Relaxed surfaces of TaBO4 (I41/amd)

Miller indices refer to the conventional cell with roughly a = 6.2 Å, c = 5.5 Å. A slab's termination, or an adsorbate's site, needn't be the most stable one. Unless it was free, the lattice is the bulk crystal's, which may come from another functional.

A (100) slab (8 B, 32 O and 8 Ta atoms), relaxed in r2SCAN:
48
Lattice="5.4821 0 0 0 6.2236 0 0 0 26.4572" pbc="T T F"
O 0.398 1.556 7.474
O 5.084 4.668 7.474
O 3.794 0.472 8.412
B 4.817 1.556 8.43
O 3.794 2.64 8.412
O 1.688 3.584 8.412
B 0.665 4.668 8.43
O 1.688 5.752 8.412
Ta 1.976 1.556 8.593
Ta 3.506 4.668 8.593
O 0.224 1.556 9.696
O 5.258 4.668 9.696
O 2.444 1.556 10.553
O 3.038 4.668 10.553
O 4.378 0.443 11.677
Ta 0.673 1.556 11.674
B 3.423 1.556 11.676
O 4.378 2.669 11.677
O 1.104 3.554 11.677
B 2.059 4.668 11.676
Ta 4.809 4.668 11.674
O 1.104 5.781 11.677
O 2.465 1.556 12.778
O 3.017 4.668 12.778
O 0.276 1.556 13.679
O 5.206 4.668 13.679
O 3.845 0.443 14.78
Ta 2.068 1.556 14.783
B 4.8 1.556 14.782
O 3.845 2.669 14.78
O 1.637 3.554 14.78
B 0.682 4.668 14.782
Ta 3.414 4.668 14.783
O 1.637 5.781 14.78
O 0.297 1.556 15.905
O 5.185 4.668 15.905
O 2.517 1.556 16.761
O 2.965 4.668 16.761
Ta 0.765 1.556 17.864
Ta 4.717 4.668 17.864
O 4.429 0.472 18.046
B 3.406 1.556 18.027
O 4.429 2.64 18.046
O 1.053 3.584 18.046
B 2.076 4.668 18.027
O 1.053 5.752 18.046
O 2.343 1.556 18.983
O 3.139 4.668 18.983

A (100) slab (12 B, 48 O and 12 Ta atoms), relaxed in r2SCAN with the first 24 atoms held:
72
Lattice="5.4821 0 0 0 6.2236 0 0 0 32.6808" pbc="T T F"
O 0.276 1.556 13.674
O 5.206 4.668 13.674
O 3.836 0.445 14.784
Ta 2.056 1.556 14.784
B 4.797 1.556 14.784
O 3.836 2.667 14.784
O 1.647 3.557 14.784
B 0.685 4.668 14.784
Ta 3.426 4.668 14.784
O 1.647 5.779 14.784
O 0.276 1.556 15.895
O 5.206 4.668 15.895
O 2.465 1.556 16.785
O 3.017 4.668 16.785
O 4.388 0.445 17.896
Ta 0.685 1.556 17.896
B 3.426 1.556 17.896
O 4.388 2.667 17.896
O 1.094 3.557 17.896
B 2.056 4.668 17.896
Ta 4.797 4.668 17.896
O 1.094 5.779 17.896
O 2.465 1.556 19.007
O 3.017 4.668 19.007
O 0.399 1.556 7.473
O 5.083 4.668 7.473
O 3.794 0.472 8.411
B 4.818 1.556 8.429
O 3.794 2.64 8.411
O 1.688 3.584 8.411
B 0.664 4.668 8.429
O 1.688 5.752 8.411
Ta 1.977 1.556 8.593
Ta 3.506 4.668 8.593
O 0.224 1.556 9.695
O 5.258 4.668 9.695
O 2.445 1.556 10.553
O 3.037 4.668 10.553
O 4.378 0.443 11.677
Ta 0.673 1.556 11.672
B 3.423 1.556 11.678
O 4.378 2.669 11.677
O 1.104 3.554 11.677
B 2.059 4.668 11.678
Ta 4.809 4.668 11.672
O 1.104 5.781 11.677
O 2.463 1.556 12.78
O 3.019 4.668 12.78
O 0.278 1.556 19.901
O 5.204 4.668 19.901
O 3.845 0.443 21.003
Ta 2.068 1.556 21.009
B 4.8 1.556 21.003
O 3.845 2.669 21.003
O 1.637 3.554 21.003
B 0.682 4.668 21.003
Ta 3.414 4.668 21.009
O 1.637 5.781 21.003
O 0.296 1.556 22.128
O 5.186 4.668 22.128
O 2.517 1.556 22.986
O 2.965 4.668 22.986
Ta 0.764 1.556 24.088
Ta 4.718 4.668 24.088
O 4.429 0.472 24.27
B 3.405 1.556 24.252
O 4.429 2.64 24.27
O 1.053 3.584 24.27
B 2.077 4.668 24.252
O 1.053 5.752 24.27
O 2.342 1.556 25.208
O 3.141 4.668 25.208
